Relaxed structures: P-3m1 MgCl2(0001) on P-3m1 CaMg2N2(0001)

1 cell of MgCl2(0001) on 1 of CaMg2N2(0001), with [2-1-10] along [11-20]; the film is strained by −2.5% and −2.5% in the plane and +3.1% along its normal. The learned potential PET-MAD placed the film on the substrate, for up to three pairs of terminations. DFT then relaxed up to 6 Å on each side of the interface, with the rest of the substrate held and the rest of the film rigid, and the same atoms of each slab alone.

The interface (3 Ca, 8 Cl, 10 Mg and 6 N atoms), relaxed in r2SCAN+rVV10:
27
Lattice="3.5231 0 0 -1.7616 3.0511 0 0 0 53.76" pbc="T T F"
Mg 1.762 1.019 6.999
N 0.001 2.035 7.59
Ca 0.007 0.004 9.192
N 1.763 1.017 10.818
Mg 0.001 2.034 11.363
Mg 1.762 1.017 13.052
N 0 2.034 13.61
Ca 0 0 15.227
N 1.762 1.017 16.844
Mg 0 2.034 17.402
Mg 1.761 1.017 19.091
N 0 2.034 19.647
Ca 1.761 3.051 21.253
N 1.761 1.017 22.836
Mg -0.001 2.034 23.418
Cl -0.006 2.034 26.358
Mg 1.756 3.051 27.756
Cl 1.756 1.016 29.155
Cl 0.001 2.025 32.221
Mg 1.763 3.042 33.624
Cl 1.763 1.008 35.026
Cl 0.001 2.025 38.245
Mg 1.763 3.042 39.647
Cl 1.763 1.008 41.05
Cl -0.001 2.024 44.129
Mg 1.76 3.042 45.529
Cl 1.761 1.006 46.938

The slab of P-3m1 CaMg2N2(0001) alone (3 Ca, 6 Mg and 6 N atoms), relaxed in r2SCAN+rVV10:
15
Lattice="3.5231 0 0 -1.7616 3.0511 0 0 0 30.24" pbc="T T F"
Mg 1.762 1.019 6.892
N 0.001 2.035 7.483
Ca 0.007 0.004 9.085
N 1.763 1.017 10.711
Mg 0.001 2.034 11.256
Mg 1.762 1.017 12.945
N 0 2.034 13.503
Ca 0 0 15.12
N 1.762 1.017 16.736
Mg 0 2.034 17.295
Mg 1.762 1.017 18.991
N 0 2.034 19.55
Ca -1.76 3.05 21.164
N 1.762 1.016 22.75
Mg 0 2.033 23.354

The strained slab of P-3m1 MgCl2(0001) alone (8 Cl and 4 Mg atoms), relaxed in r2SCAN+rVV10:
12
Lattice="3.5231 0 0 -1.7616 3.0511 0 0 0 34.56" pbc="T T F"
Cl -0.001 2.019 6.967
Mg 1.759 3.039 8.377
Cl 1.759 1.004 9.775
Cl 0.005 2.021 12.876
Mg 1.767 3.038 14.278
Cl 1.767 1.004 15.681
Cl 0.005 2.021 18.9
Mg 1.767 3.038 20.302
Cl 1.767 1.004 21.705
Cl 0.003 2.02 24.784
Mg 1.764 3.038 26.184
Cl 1.765 1.001 27.593
